Relaxed point defects in ZnTiO3 (R-3)

Each is one defect in a periodic cell, named by the atoms that it adds and removes. Nearby atoms may have rearranged, and its site needn't be the most stable one. Unless it was free, the lattice is the bulk crystal's, which may come from another functional.

Nb in place of one Ti atom (NbO48Ti15Zn16, atomic moments summing to 0.9 μB), loosely relaxed in r2SCAN:
80
Lattice="-5.0711 -8.7833 0 -10.1421 0 0 -5.0711 -2.9278 -9.2494" pbc="T T T"
Ti -15.211 -8.788 -8.97
Ti -10.137 -8.779 -8.968
Ti -12.668 -4.398 -8.964
Ti -7.612 -4.399 -8.953
O -14.234 -10.161 -8.151
O -9.147 -10.16 -8.155
O -16.894 -8.949 -8.156
O -11.826 -8.947 -8.157
O -14.51 -7.246 -8.151
O -9.439 -7.244 -8.161
O -11.694 -5.777 -8.159
O -11.975 -2.856 -8.155
O -6.622 -5.775 -8.145
O -14.357 -4.557 -8.148
O -9.298 -4.556 -8.15
O -6.908 -2.853 -8.146
Zn -5.066 -2.926 -7.357
Zn -12.676 -7.331 -7.31
Zn -7.606 -7.334 -7.308
Zn -10.146 -2.928 -7.308
Zn -12.69 -10.259 -6.573
Zn -17.748 -10.242 -6.558
Zn -15.223 -5.867 -6.564
Zn -10.153 -5.859 -6.581
O -10.83 -10.289 -5.807
O -15.917 -10.321 -5.719
O -13.529 -8.633 -5.719
O -8.446 -8.627 -5.721
O -16.201 -7.413 -5.725
O -11.134 -7.39 -5.726
O -8.33 -5.951 -5.74
O -13.387 -5.941 -5.722
O -5.95 -4.259 -5.718
O -11 -4.234 -5.737
O -13.641 -3.023 -5.729
O -8.609 -3.016 -5.736
Ti -15.214 -8.784 -4.903
Ti -10.141 -8.76 -4.897
Ti -12.658 -4.423 -4.896
Ti -7.66 -4.434 -4.911
Ti -12.678 -7.331 -4.356
Ti -10.139 -2.922 -4.354
Ti -7.603 -7.335 -4.341
Nb -5.098 -2.88 -4.327
O -11.682 -8.706 -3.53
O -6.605 -8.686 -3.51
O -14.351 -7.49 -3.527
O -9.284 -7.465 -3.523
O -11.956 -5.792 -3.542
O -6.906 -5.784 -3.531
O -9.176 -4.321 -3.542
O -4.032 -4.346 -3.464
O -11.815 -3.096 -3.532
O -6.845 -3.082 -3.511
O -9.456 -1.387 -3.519
O -4.263 -1.328 -3.477
Zn -10.139 -5.862 -2.686
Zn -5.078 -5.882 -2.68
Zn -7.642 -1.421 -2.662
Zn -2.461 -1.465 -2.643
Zn -15.21 -8.774 -1.933
Zn -10.119 -8.766 -1.924
Zn -12.666 -4.4 -1.925
Zn -7.617 -4.402 -1.931
O -13.379 -8.86 -1.095
O -8.297 -8.854 -1.075
O -10.99 -7.153 -1.098
O -5.917 -7.153 -1.097
O -13.659 -5.951 -1.097
O -8.589 -5.944 -1.096
O -10.837 -4.464 -1.096
O -5.772 -4.468 -1.105
O -8.459 -2.769 -1.092
O -3.375 -2.763 -1.085
O -11.116 -1.543 -1.084
O -6.054 -1.543 -1.108
Ti -12.677 -7.317 -0.277
Ti -7.601 -7.316 -0.274
Ti -10.139 -2.93 -0.274
Ti -5.068 -2.924 -0.292

Nb in place of one Ti atom (NbO114Ti37Zn38, charge +1), relaxed in r2SCAN:
190
Lattice="7.6066 10.2472 4.6247 12.6776 -1.4639 -4.6247 -5.0711 11.7111 -4.6247" pbc="T T T"
O 8.461 8.615 -8.143
O 5.767 10.323 -8.143
O 8.591 11.804 -8.143
Zn 7.609 10.247 -7.395
Zn 7.606 7.31 -6.572
Zn 5.063 11.715 -6.572
Zn 10.149 11.716 -6.572
O 9.291 4.556 -5.722
O 6.622 5.77 -5.718
O 11.691 5.766 -5.724
O 4.348 7.233 -5.737
O 9.439 7.249 -5.722
O 1.681 8.949 -5.724
O 6.723 8.943 -5.725
O 11.844 8.933 -5.737
O 9.174 10.135 -5.727
O 4.091 10.158 -5.722
O 1.834 11.634 -5.722
O 11.974 11.634 -5.718
O 6.917 11.663 -5.725
O 4.221 13.337 -5.718
O 9.286 13.335 -5.722
O 6.624 14.575 -5.737
O 11.692 14.552 -5.722
O 9.444 16.027 -5.724
Ti 7.608 4.391 -4.905
Ti 12.679 4.392 -4.911
Ti 5.002 8.744 -4.912
Ti 10.209 8.744 -4.912
Ti -0.003 8.781 -4.911
Ti 2.532 13.174 -4.905
Ti 12.676 13.178 -4.905
Ti 7.606 13.254 -4.912
Ti 10.141 17.57 -4.911
Ti 12.674 1.469 -4.344
Ti 5.073 5.839 -4.337
Ti 10.139 5.842 -4.344
Ti -2.531 10.247 -4.344
Nb 7.605 10.247 -4.329
Ti 2.523 10.255 -4.344
Ti 12.689 10.258 -4.338
Ti 5.054 14.645 -4.337
Ti 10.154 14.645 -4.345
Ti 12.675 19.027 -4.343
O 8.59 0.086 -3.522
O 10.995 1.3 -3.521
O 8.304 3.002 -3.524
O 13.376 3.005 -3.528
O 6.055 4.477 -3.519
O 11.121 4.477 -3.526
O 3.39 5.689 -3.526
O 8.461 5.686 -3.521
O 13.528 5.695 -3.53
O 0.701 7.394 -3.53
O 5.764 7.403 -3.534
O 10.852 7.396 -3.535
O 8.595 8.825 -3.502
O -1.551 8.872 -3.527
O 3.512 8.862 -3.535
O 13.661 8.877 -3.526
O 0.85 10.088 -3.526
O 5.878 10.102 -3.501
O 10.988 10.075 -3.535
O -1.839 11.786 -3.521
O 3.227 11.787 -3.521
O 8.342 11.816 -3.502
O 13.378 11.789 -3.519
O 0.982 13.265 -3.524
O 6.063 13.264 -3.533
O 11.128 13.269 -3.521
O -1.687 14.477 -3.523
O 3.383 14.476 -3.519
O 8.453 14.485 -3.535
O 13.531 14.475 -3.525
O 5.766 16.177 -3.525
O 10.846 16.177 -3.526
O 15.914 16.18 -3.523
O 8.588 17.653 -3.53
O 13.661 17.657 -3.521
O 10.993 18.866 -3.528
Zn 5.069 2.922 -2.686
Zn 10.134 2.922 -2.693
Zn 15.209 2.931 -2.692
Zn -2.532 7.321 -2.692
Zn 2.53 7.31 -2.688
Zn 12.687 7.32 -2.688
Zn -0.002 11.72 -2.694
Zn 15.218 11.714 -2.687
Zn 5.037 11.757 -2.651
Zn 2.53 16.106 -2.687
Zn 7.6 16.112 -2.689
Zn 12.685 16.099 -2.694
Zn 10.141 20.49 -2.691
Zn 7.583 7.268 -2.65
Zn 10.198 11.718 -2.65
Zn 12.687 4.414 -1.951
Zn 0.013 8.763 -1.951
Zn 10.117 17.565 -1.951
Zn 5.067 0.001 -1.937
Zn 2.529 4.387 -1.934
Zn 7.607 4.377 -1.928
Zn 5.049 8.774 -1.904
Zn 10.16 8.77 -1.905
Zn 15.22 8.782 -1.934
Zn 2.521 13.181 -1.929
Zn 7.608 13.197 -1.905
Zn 12.689 13.183 -1.929
Zn 17.748 13.173 -1.937
Zn 0.001 17.569 -1.937
Zn 5.068 17.574 -1.934
O 4.216 1.625 -1.097
O 1.549 2.837 -1.099
O 6.62 2.835 -1.096
O -0.702 4.316 -1.098
O 4.367 4.314 -1.097
O 9.44 4.312 -1.092
O 1.681 6.018 -1.102
O 6.754 6.011 -1.096
O 11.823 6.023 -1.103
O 16.897 6.019 -1.097
O 4.083 7.222 -1.101
O 9.155 7.228 -1.099
O 14.231 7.232 -1.102
O 1.839 8.708 -1.103
O 6.902 8.712 -1.109
O 11.986 8.709 -1.101
O 17.052 8.708 -1.098
O 4.216 10.415 -1.099
O 9.287 10.406 -1.109
O 14.364 10.41 -1.097
O 1.548 11.626 -1.093
O 6.627 11.624 -1.109
O 11.7 11.628 -1.097
O 16.768 11.623 -1.097
O 4.363 13.103 -1.097
O 9.446 13.099 -1.099
O 14.518 13.101 -1.096
O 1.679 14.806 -1.096
O 6.747 14.81 -1.101
O 11.828 14.803 -1.092
O 4.086 16.018 -1.098
O 9.155 16.011 -1.104
O 1.833 17.494 -1.097
O 6.905 17.493 -1.103
O 4.217 19.197 -1.099
O 6.622 20.407 -1.098
Ti 2.534 1.464 -0.282
Ti 5.066 5.849 -0.277
Ti 10.144 5.856 -0.28
Ti 2.533 10.245 -0.28
Ti 7.606 10.248 -0.278
Ti 12.685 10.247 -0.277
Ti 17.749 10.248 -0.281
Ti 5.067 14.646 -0.278
Ti 10.14 14.642 -0.281
Ti 2.534 19.032 -0.282
Ti 5.066 2.927 0.284
Ti 2.535 7.32 0.28
Ti 7.605 7.319 0.288
Ti 12.677 7.32 0.28
Ti 5.07 11.712 0.287
Ti 10.142 11.71 0.288
Ti 15.215 11.708 0.284
Ti 2.536 16.106 0.284
Ti 7.605 16.102 0.279
O 5.767 4.467 1.101
O 3.517 5.944 1.1
O 8.587 5.945 1.101
O 5.922 7.159 1.098
O 10.993 7.157 1.097
O 3.236 8.859 1.097
O 8.305 8.86 1.097
O 13.377 8.858 1.1
O 6.054 10.336 1.097
O 11.123 10.334 1.099
O 3.389 11.549 1.101
O 8.458 11.547 1.097
O 13.531 11.545 1.101
O 10.841 13.248 1.101
O 5.773 13.25 1.098
O 3.519 14.73 1.101
O 8.589 14.726 1.097
O 5.923 15.94 1.099
Zn 5.069 8.783 1.936
Zn 10.142 8.782 1.936
Zn 7.607 13.177 1.935
Zn 7.605 10.248 2.693
O 6.623 8.697 3.529
O 9.439 10.172 3.529
O 6.754 11.874 3.529

Nb in place of one Ti atom (NbO48Ti15Zn16, atomic moments summing to 0.9 μB), loosely relaxed in HSE06:
80
Lattice="-5.0711 -8.7833 0 -10.1421 0 0 -5.0711 -2.9278 -9.2494" pbc="T T T"
Ti -15.215 -8.779 -8.969
Ti -10.142 -8.778 -8.959
Ti -12.664 -4.4 -8.96
Ti -7.613 -4.395 -8.981
O -9.158 -10.151 -8.157
O -14.23 -10.149 -8.166
O -11.818 -8.953 -8.158
O -16.891 -8.946 -8.162
O -14.517 -7.253 -8.16
O -9.449 -7.249 -8.16
O -11.688 -5.759 -8.15
O -6.626 -5.761 -8.186
O -14.348 -4.566 -8.172
O -9.28 -4.563 -8.165
O -11.98 -2.855 -8.165
O -6.926 -2.855 -8.177
Zn -5.072 -2.938 -7.398
Zn -12.667 -7.321 -7.316
Zn -7.602 -7.3 -7.31
Zn -10.132 -2.928 -7.315
Zn -17.737 -10.238 -6.56
Zn -12.69 -10.233 -6.565
Zn -15.186 -5.884 -6.586
Zn -10.102 -5.867 -6.543
O -5.904 -4.234 -5.843
O -15.902 -10.313 -5.72
O -10.838 -10.31 -5.722
O -13.539 -8.608 -5.711
O -8.467 -8.622 -5.717
O -16.187 -7.413 -5.724
O -11.121 -7.417 -5.717
O -8.282 -5.956 -5.718
O -13.355 -5.927 -5.724
O -10.978 -4.228 -5.735
O -13.607 -3.029 -5.719
O -8.588 -2.992 -5.702
Ti -15.228 -8.783 -4.904
Ti -10.121 -8.754 -4.894
Ti -12.62 -4.405 -4.925
Ti -7.577 -4.348 -4.863
Ti -12.687 -7.324 -4.35
Ti -7.608 -7.277 -4.367
Nb -5.147 -3.009 -4.384
Ti -10.124 -2.927 -4.337
O -11.7 -8.674 -3.533
O -6.624 -8.668 -3.547
O -14.352 -7.494 -3.531
O -9.279 -7.476 -3.545
O -11.987 -5.783 -3.544
O -6.898 -5.764 -3.532
O -4.094 -4.35 -3.522
O -9.209 -4.309 -3.533
O -11.828 -3.103 -3.546
O -9.479 -1.384 -3.519
O -4.389 -1.356 -3.516
O -6.857 -3.045 -3.428
Zn -10.155 -5.868 -2.696
Zn -2.529 -1.452 -2.726
Zn -5.083 -5.911 -2.647
Zn -7.657 -1.392 -2.648
Zn -15.233 -8.786 -1.933
Zn -10.141 -8.795 -1.932
Zn -12.665 -4.394 -1.925
Zn -7.63 -4.385 -1.906
O -8.296 -8.852 -1.099
O -13.38 -8.849 -1.085
O -11.003 -7.154 -1.094
O -5.929 -7.153 -1.085
O -13.66 -5.952 -1.086
O -8.593 -5.954 -1.091
O -10.833 -4.467 -1.087
O -5.767 -4.465 -1.083
O -8.472 -2.756 -1.073
O -3.405 -2.762 -1.104
O -11.132 -1.565 -1.104
O -6.055 -1.56 -1.075
Ti -12.674 -7.319 -0.28
Ti -7.615 -7.322 -0.286
Ti -10.149 -2.924 -0.286
Ti -5.07 -2.93 -0.28

Nb in place of one Ti atom (NbO48Ti15Zn16, charge -1), loosely relaxed in HSE06:
80
Lattice="-5.0711 -8.7833 0 -10.1421 0 0 -5.0711 -2.9278 -9.2494" pbc="T T T"
Ti -15.223 -8.779 -8.974
Ti -10.149 -8.78 -8.958
Ti -12.665 -4.408 -8.959
Ti -7.621 -4.398 -8.995
O -14.241 -10.152 -8.175
O -9.167 -10.161 -8.165
O -11.825 -8.956 -8.159
O -16.901 -8.945 -8.169
O -14.522 -7.256 -8.163
O -9.454 -7.257 -8.158
O -6.64 -5.771 -8.22
O -14.354 -4.572 -8.192
O -9.278 -4.568 -8.161
O -11.983 -2.854 -8.17
O -6.937 -2.851 -8.195
O -11.695 -5.763 -8.144
Zn -5.082 -2.956 -7.406
Zn -12.661 -7.323 -7.304
Zn -7.608 -7.292 -7.302
Zn -10.13 -2.936 -7.303
Zn -17.741 -10.242 -6.561
Zn -12.708 -10.234 -6.56
Zn -15.174 -5.906 -6.6
Zn -10.085 -5.876 -6.501
O -5.898 -4.264 -5.943
O -13.601 -3.042 -5.755
O -15.908 -10.309 -5.737
O -10.854 -10.319 -5.732
O -13.551 -8.608 -5.717
O -8.478 -8.639 -5.721
O -16.184 -7.416 -5.735
O -11.122 -7.425 -5.706
O -8.261 -5.976 -5.729
O -13.346 -5.926 -5.734
O -10.974 -4.232 -5.734
O -8.594 -2.98 -5.696
Ti -15.245 -8.789 -4.903
Ti -10.111 -8.788 -4.863
Ti -12.636 -4.38 -4.929
Ti -7.492 -4.287 -4.812
Ti -12.686 -7.316 -4.362
Ti -7.628 -7.244 -4.396
Nb -5.214 -3.058 -4.43
Ti -10.111 -2.948 -4.346
O -6.636 -8.662 -3.561
O -11.842 -3.098 -3.558
O -11.719 -8.663 -3.529
O -14.355 -7.492 -3.536
O -9.279 -7.454 -3.544
O -11.997 -5.784 -3.539
O -6.89 -5.749 -3.528
O -4.098 -4.358 -3.537
O -9.228 -4.304 -3.51
O -9.503 -1.382 -3.521
O -4.434 -1.317 -3.497
O -6.913 -3.016 -3.368
Zn -2.571 -1.445 -2.781
Zn -10.168 -5.866 -2.7
Zn -5.077 -5.907 -2.658
Zn -7.677 -1.371 -2.654
Zn -15.255 -8.786 -1.952
Zn -10.149 -8.811 -1.945
Zn -12.676 -4.383 -1.946
Zn -7.632 -4.369 -1.91
O -13.389 -8.85 -1.092
O -8.303 -8.847 -1.105
O -11.007 -7.163 -1.096
O -5.935 -7.151 -1.09
O -13.662 -5.95 -1.086
O -8.597 -5.945 -1.09
O -10.843 -4.472 -1.091
O -5.768 -4.47 -1.073
O -8.48 -2.76 -1.059
O -3.418 -2.758 -1.112
O -11.142 -1.565 -1.117
O -6.059 -1.557 -1.046
Ti -12.679 -7.323 -0.284
Ti -7.623 -7.325 -0.293
Ti -10.162 -2.918 -0.299
Ti -5.076 -2.929 -0.272

Co in place of one Zn atom (CoO48Ti16Zn15, charge +1), relaxed in r2SCAN:
80
Lattice="-5.0711 -8.7833 0 -10.1421 0 0 -5.0711 -2.9278 -9.2494" pbc="T T T"
Ti -15.213 -8.786 -8.967
Ti -10.136 -8.817 -8.935
Ti -12.711 -4.383 -8.934
Ti -7.58 -4.368 -8.936
O -14.212 -10.158 -8.153
O -16.906 -8.962 -8.156
O -11.839 -8.937 -8.154
O -14.526 -7.229 -8.157
O -6.625 -5.781 -8.154
O -11.966 -2.848 -8.156
O -9.241 -10.277 -8.102
O -9.449 -7.262 -8.141
O -11.707 -5.754 -8.139
O -9.271 -4.55 -8.141
O -14.423 -4.425 -8.103
O -6.763 -2.865 -8.104
Zn -12.685 -7.311 -7.32
Zn -7.612 -7.327 -7.322
Zn -10.135 -2.93 -7.32
Co -5.071 -2.927 -7.09
Zn -17.739 -10.247 -6.575
Zn -12.679 -10.238 -6.574
Zn -15.219 -5.86 -6.577
Zn -10.141 -5.853 -6.575
O -10.791 -10.376 -5.821
O -5.902 -4.161 -5.823
O -13.731 -3.027 -5.825
O -15.912 -10.319 -5.723
O -13.529 -8.621 -5.722
O -8.45 -8.621 -5.733
O -16.195 -7.406 -5.726
O -11.116 -7.415 -5.733
O -13.383 -5.935 -5.732
O -8.301 -5.916 -5.73
O -11.007 -4.232 -5.73
O -8.592 -3.008 -5.735
Ti -15.213 -8.78 -4.898
Ti -10.12 -8.763 -4.919
Ti -12.677 -4.414 -4.92
Ti -7.628 -4.377 -4.919
Ti -12.68 -7.342 -4.347
Ti -7.584 -7.313 -4.349
Ti -10.157 -2.917 -4.347
Ti -5.069 -2.929 -4.307
O -11.682 -8.724 -3.559
O -6.889 -5.757 -3.562
O -11.856 -3.083 -3.565
O -6.624 -8.687 -3.517
O -14.352 -7.483 -3.52
O -9.289 -7.491 -3.549
O -11.986 -5.775 -3.549
O -9.152 -4.301 -3.545
O -4.093 -4.31 -3.539
O -6.757 -3.081 -3.541
O -9.448 -1.395 -3.52
O -4.362 -1.391 -3.542
Zn -10.144 -5.857 -2.712
Zn -5.077 -5.862 -2.667
Zn -7.61 -1.457 -2.666
Zn -2.526 -1.465 -2.666
Zn -15.21 -8.779 -1.909
Zn -10.124 -8.796 -1.922
Zn -12.698 -4.394 -1.924
Zn -7.599 -4.37 -1.925
O -13.365 -8.868 -1.106
O -8.29 -8.846 -1.05
O -10.991 -7.159 -1.112
O -5.919 -7.141 -1.107
O -13.66 -5.959 -1.054
O -8.591 -5.937 -1.115
O -10.847 -4.467 -1.111
O -5.77 -4.468 -1.088
O -8.472 -2.758 -1.051
O -3.385 -2.763 -1.09
O -11.138 -1.553 -1.111
O -6.055 -1.549 -1.094
Ti -12.656 -7.345 -0.286
Ti -7.595 -7.281 -0.287
Ti -10.178 -2.93 -0.289
Ti -5.072 -2.923 -0.281

Co in place of one Zn atom (CoO48Ti16Zn15, charge +3, atomic moments summing to 1.9 μB), loosely relaxed in r2SCAN:
80
Lattice="-5.0711 -8.7833 0 -10.1421 0 0 -5.0711 -2.9278 -9.2494" pbc="T T T"
Ti -15.212 -8.791 -8.956
Ti -10.168 -8.79 -8.96
Ti -12.661 -4.372 -8.967
Ti -7.601 -4.416 -8.97
O -14.194 -10.161 -8.16
O -16.91 -8.975 -8.159
O -14.532 -7.215 -8.166
O -11.96 -2.843 -8.153
O -9.293 -10.346 -8.077
O -11.854 -8.952 -8.14
O -9.461 -7.27 -8.135
O -6.609 -5.788 -8.147
O -11.706 -5.746 -8.136
O -9.261 -4.556 -8.137
O -14.454 -4.328 -8.068
O -6.661 -2.893 -8.08
Zn -12.687 -7.301 -7.313
Zn -7.62 -7.334 -7.317
Zn -10.124 -2.933 -7.313
Co -5.079 -2.933 -7.125
Zn -17.706 -10.246 -6.559
Zn -12.693 -10.203 -6.557
Zn -15.231 -5.888 -6.559
Zn -10.143 -5.852 -6.552
O -10.791 -10.407 -5.838
O -8.453 -8.629 -5.759
O -13.392 -5.93 -5.75
O -5.872 -4.156 -5.833
O -13.75 -3.005 -5.839
O -8.576 -2.993 -5.762
O -15.897 -10.324 -5.722
O -13.535 -8.603 -5.722
O -16.209 -7.416 -5.726
O -11.118 -7.421 -5.736
O -8.296 -5.91 -5.734
O -11.013 -4.228 -5.733
Ti -15.213 -8.779 -4.886
Ti -10.102 -8.738 -4.91
Ti -12.668 -4.441 -4.916
Ti -7.656 -4.369 -4.917
Ti -7.566 -7.302 -4.35
Ti -12.681 -7.356 -4.346
Ti -10.174 -2.905 -4.349
Ti -5.069 -2.928 -4.277
O -11.682 -8.735 -3.564
O -9.289 -7.493 -3.563
O -11.988 -5.773 -3.561
O -6.882 -5.748 -3.568
O -9.149 -4.298 -3.565
O -11.864 -3.078 -3.565
O -6.622 -8.679 -3.511
O -14.35 -7.487 -3.514
O -4.09 -4.312 -3.53
O -6.759 -3.077 -3.531
O -9.459 -1.393 -3.516
O -4.359 -1.387 -3.531
Zn -10.142 -5.854 -2.738
Zn -5.078 -5.874 -2.68
Zn -2.514 -1.457 -2.682
Zn -7.626 -1.447 -2.686
Zn -15.211 -8.775 -1.91
Zn -10.114 -8.804 -1.933
Zn -12.719 -4.413 -1.936
Zn -7.598 -4.349 -1.94
O -13.369 -8.87 -1.095
O -10.979 -7.16 -1.121
O -5.919 -7.139 -1.095
O -8.594 -5.921 -1.13
O -10.858 -4.477 -1.129
O -5.774 -4.475 -1.07
O -3.376 -2.771 -1.067
O -11.137 -1.545 -1.09
O -6.061 -1.545 -1.073
O -8.285 -8.849 -1.023
O -13.667 -5.97 -1.023
O -8.479 -2.749 -1.028
Ti -12.621 -7.343 -0.298
Ti -7.617 -7.249 -0.313
Ti -10.19 -2.975 -0.31
Ti -5.076 -2.93 -0.251

Co in place of one Zn atom (CoO48Ti16Zn15, charge -1, atomic moments summing to 2 μB), loosely relaxed in r2SCAN:
80
Lattice="-5.0711 -8.7833 0 -10.1421 0 0 -5.0711 -2.9278 -9.2494" pbc="T T T"
Ti -15.213 -8.787 -8.976
Ti -10.135 -8.805 -8.955
Ti -12.7 -4.39 -8.954
Ti -7.592 -4.376 -8.955
O -9.157 -10.166 -8.16
O -16.897 -8.937 -8.15
O -11.842 -8.938 -8.157
O -14.508 -7.251 -8.151
O -6.622 -5.784 -8.155
O -14.369 -4.559 -8.161
O -11.966 -2.844 -8.156
O -6.906 -2.844 -8.164
O -14.239 -10.164 -8.149
O -9.446 -7.245 -8.15
O -11.696 -5.765 -8.146
O -9.287 -4.555 -8.149
Zn -12.669 -7.315 -7.311
Zn -7.619 -7.313 -7.313
Zn -10.142 -2.941 -7.313
Co -5.07 -2.927 -7.161
Zn -17.744 -10.242 -6.581
Zn -12.679 -10.245 -6.582
Zn -15.211 -5.858 -6.582
Zn -10.142 -5.853 -6.564
O -15.913 -10.316 -5.719
O -10.848 -10.285 -5.747
O -13.531 -8.625 -5.718
O -8.452 -8.622 -5.726
O -16.191 -7.406 -5.722
O -11.128 -7.395 -5.715
O -13.381 -5.933 -5.726
O -8.314 -5.937 -5.713
O -5.947 -4.253 -5.749
O -10.982 -4.231 -5.714
O -13.625 -3.024 -5.749
O -8.589 -3.008 -5.729
Ti -15.213 -8.78 -4.898
Ti -10.138 -8.785 -4.897
Ti -12.684 -4.389 -4.898
Ti -7.602 -4.382 -4.899
Ti -5.068 -2.927 -4.425
Ti -12.673 -7.322 -4.344
Ti -7.606 -7.318 -4.345
Ti -10.141 -2.933 -4.345
O -11.698 -8.698 -3.521
O -6.626 -8.697 -3.52
O -14.361 -7.475 -3.523
O -9.285 -7.476 -3.52
O -11.976 -5.787 -3.518
O -6.901 -5.784 -3.526
O -9.163 -4.302 -3.515
O -4.082 -4.302 -3.541
O -11.824 -3.083 -3.525
O -6.753 -3.093 -3.544
O -9.438 -1.391 -3.522
O -4.374 -1.386 -3.543
Zn -10.141 -5.855 -2.679
Zn -5.064 -5.835 -2.68
Zn -7.594 -1.48 -2.682
Zn -2.555 -1.467 -2.681
Zn -15.212 -8.779 -1.928
Zn -10.144 -8.784 -1.933
Zn -12.681 -4.385 -1.933
Zn -7.601 -4.391 -1.934
O -13.374 -8.861 -1.1
O -8.309 -8.855 -1.096
O -10.993 -7.155 -1.097
O -5.922 -7.151 -1.102
O -13.659 -5.939 -1.096
O -8.593 -5.939 -1.1
O -10.844 -4.468 -1.098
O -5.771 -4.459 -1.106
O -8.457 -2.769 -1.095
O -3.392 -2.766 -1.105
O -6.05 -1.551 -1.107
O -11.129 -1.55 -1.105
Ti -12.686 -7.322 -0.271
Ti -7.6 -7.318 -0.274
Ti -10.145 -2.918 -0.276
Ti -5.073 -2.924 -0.289

Co in place of one Zn atom (CoO48Ti16Zn15, atomic moments summing to 3 μB), relaxed in r2SCAN:
80
Lattice="-5.0711 -8.7833 0 -10.1421 0 0 -5.0711 -2.9278 -9.2494" pbc="T T T"
Ti -15.212 -8.786 -8.967
Ti -10.137 -8.796 -8.961
Ti -12.686 -4.395 -8.96
Ti -7.603 -4.388 -8.961
O -9.165 -10.174 -8.151
O -16.898 -8.948 -8.151
O -11.831 -8.946 -8.152
O -14.514 -7.246 -8.151
O -9.445 -7.249 -8.151
O -6.625 -5.774 -8.151
O -14.372 -4.545 -8.152
O -11.975 -2.853 -8.153
O -6.894 -2.853 -8.155
O -14.229 -10.162 -8.148
O -11.698 -5.768 -8.147
O -9.289 -4.555 -8.149
Zn -12.678 -7.321 -7.314
Zn -7.61 -7.322 -7.316
Zn -10.141 -2.931 -7.314
Co -5.073 -2.93 -7.258
Zn -17.75 -10.248 -6.564
Zn -12.67 -10.243 -6.562
Zn -10.141 -5.852 -6.568
Zn -15.214 -5.848 -6.563
O -15.914 -10.318 -5.721
O -10.827 -10.322 -5.735
O -13.528 -8.62 -5.72
O -8.454 -8.619 -5.724
O -16.194 -7.402 -5.724
O -11.123 -7.405 -5.727
O -13.378 -5.93 -5.723
O -8.305 -5.925 -5.724
O -10.994 -4.229 -5.724
O -5.925 -4.215 -5.737
O -13.669 -3.021 -5.738
O -8.59 -3.009 -5.728
Ti -15.214 -8.778 -4.907
Ti -10.14 -8.775 -4.909
Ti -12.675 -4.39 -4.909
Ti -7.61 -4.385 -4.91
Ti -12.678 -7.322 -4.342
Ti -7.603 -7.319 -4.344
Ti -10.142 -2.926 -4.343
Ti -5.068 -2.927 -4.334
O -11.692 -8.698 -3.53
O -6.623 -8.693 -3.523
O -14.36 -7.478 -3.525
O -9.289 -7.479 -3.53
O -11.978 -5.779 -3.529
O -6.905 -5.774 -3.534
O -9.158 -4.301 -3.526
O -4.088 -4.304 -3.526
O -11.829 -3.086 -3.535
O -6.755 -3.084 -3.53
O -9.442 -1.388 -3.526
O -4.367 -1.387 -3.527
Zn -10.141 -5.854 -2.688
Zn -5.075 -5.853 -2.68
Zn -7.605 -1.46 -2.681
Zn -2.53 -1.465 -2.68
Zn -15.211 -8.779 -1.933
Zn -10.137 -8.784 -1.933
Zn -12.679 -4.395 -1.933
Zn -7.608 -4.386 -1.933
O -13.374 -8.861 -1.1
O -8.304 -8.857 -1.091
O -10.993 -7.16 -1.1
O -5.923 -7.153 -1.102
O -13.661 -5.945 -1.093
O -8.591 -5.941 -1.103
O -10.843 -4.468 -1.099
O -5.773 -4.464 -1.102
O -8.461 -2.765 -1.091
O -3.389 -2.769 -1.099
O -11.129 -1.552 -1.105
O -6.053 -1.551 -1.102
Ti -12.673 -7.323 -0.28
Ti -7.606 -7.312 -0.281
Ti -10.15 -2.926 -0.281
Ti -5.074 -2.927 -0.286

Co in place of one Zn atom (CoO48Ti16Zn15, charge +2, atomic moments summing to 1 μB), loosely relaxed in r2SCAN:
80
Lattice="-5.0711 -8.7833 0 -10.1421 0 0 -5.0711 -2.9278 -9.2494" pbc="T T T"
Ti -15.214 -8.78 -8.965
Ti -10.157 -8.803 -8.952
Ti -7.582 -4.401 -8.95
Ti -12.689 -4.379 -8.947
O -14.201 -10.159 -8.159
O -16.908 -8.975 -8.159
O -11.845 -8.937 -8.154
O -14.526 -7.226 -8.157
O -6.625 -5.793 -8.155
O -11.961 -2.847 -8.155
O -9.284 -10.332 -8.084
O -9.455 -7.273 -8.14
O -11.702 -5.749 -8.139
O -9.263 -4.556 -8.143
O -14.433 -4.4 -8.092
O -6.706 -2.881 -8.082
Zn -12.681 -7.304 -7.318
Zn -7.617 -7.336 -7.321
Zn -10.123 -2.933 -7.321
Co -5.075 -2.926 -7.12
Zn -17.711 -10.249 -6.566
Zn -12.692 -10.22 -6.565
Zn -15.22 -5.883 -6.569
Zn -10.137 -5.855 -6.568
O -10.799 -10.398 -5.838
O -5.875 -4.159 -5.843
O -13.745 -3.018 -5.844
O -15.896 -10.325 -5.723
O -13.53 -8.612 -5.721
O -8.445 -8.631 -5.748
O -16.198 -7.416 -5.726
O -11.111 -7.421 -5.738
O -13.382 -5.939 -5.739
O -8.294 -5.915 -5.734
O -11.011 -4.233 -5.735
O -8.587 -3.008 -5.75
Ti -15.209 -8.783 -4.889
Ti -10.106 -8.747 -4.914
Ti -12.666 -4.436 -4.913
Ti -7.647 -4.375 -4.916
Ti -7.569 -7.31 -4.353
Ti -10.163 -2.913 -4.35
Ti -12.678 -7.353 -4.348
Ti -5.067 -2.928 -4.295
O -11.679 -8.736 -3.569
O -9.287 -7.496 -3.563
O -11.985 -5.774 -3.556
O -6.88 -5.755 -3.568
O -9.147 -4.304 -3.559
O -11.859 -3.084 -3.57
O -6.62 -8.686 -3.515
O -14.346 -7.488 -3.514
O -4.091 -4.312 -3.54
O -6.755 -3.083 -3.542
O -9.449 -1.398 -3.519
O -4.357 -1.391 -3.541
Zn -10.139 -5.859 -2.729
Zn -5.072 -5.87 -2.674
Zn -7.612 -1.456 -2.673
Zn -2.517 -1.465 -2.675
Zn -15.21 -8.778 -1.907
Zn -10.114 -8.805 -1.926
Zn -12.703 -4.407 -1.92
Zn -7.592 -4.361 -1.933
O -13.361 -8.874 -1.101
O -10.983 -7.164 -1.124
O -5.92 -7.143 -1.098
O -8.591 -5.931 -1.131
O -10.847 -4.476 -1.114
O -5.766 -4.475 -1.082
O -3.378 -2.766 -1.082
O -11.137 -1.558 -1.109
O -6.053 -1.551 -1.09
O -8.282 -8.849 -1.035
O -13.66 -5.97 -1.036
O -8.472 -2.758 -1.04
Ti -12.63 -7.351 -0.3
Ti -7.611 -7.262 -0.299
Ti -10.18 -2.941 -0.297
Ti -5.073 -2.924 -0.273
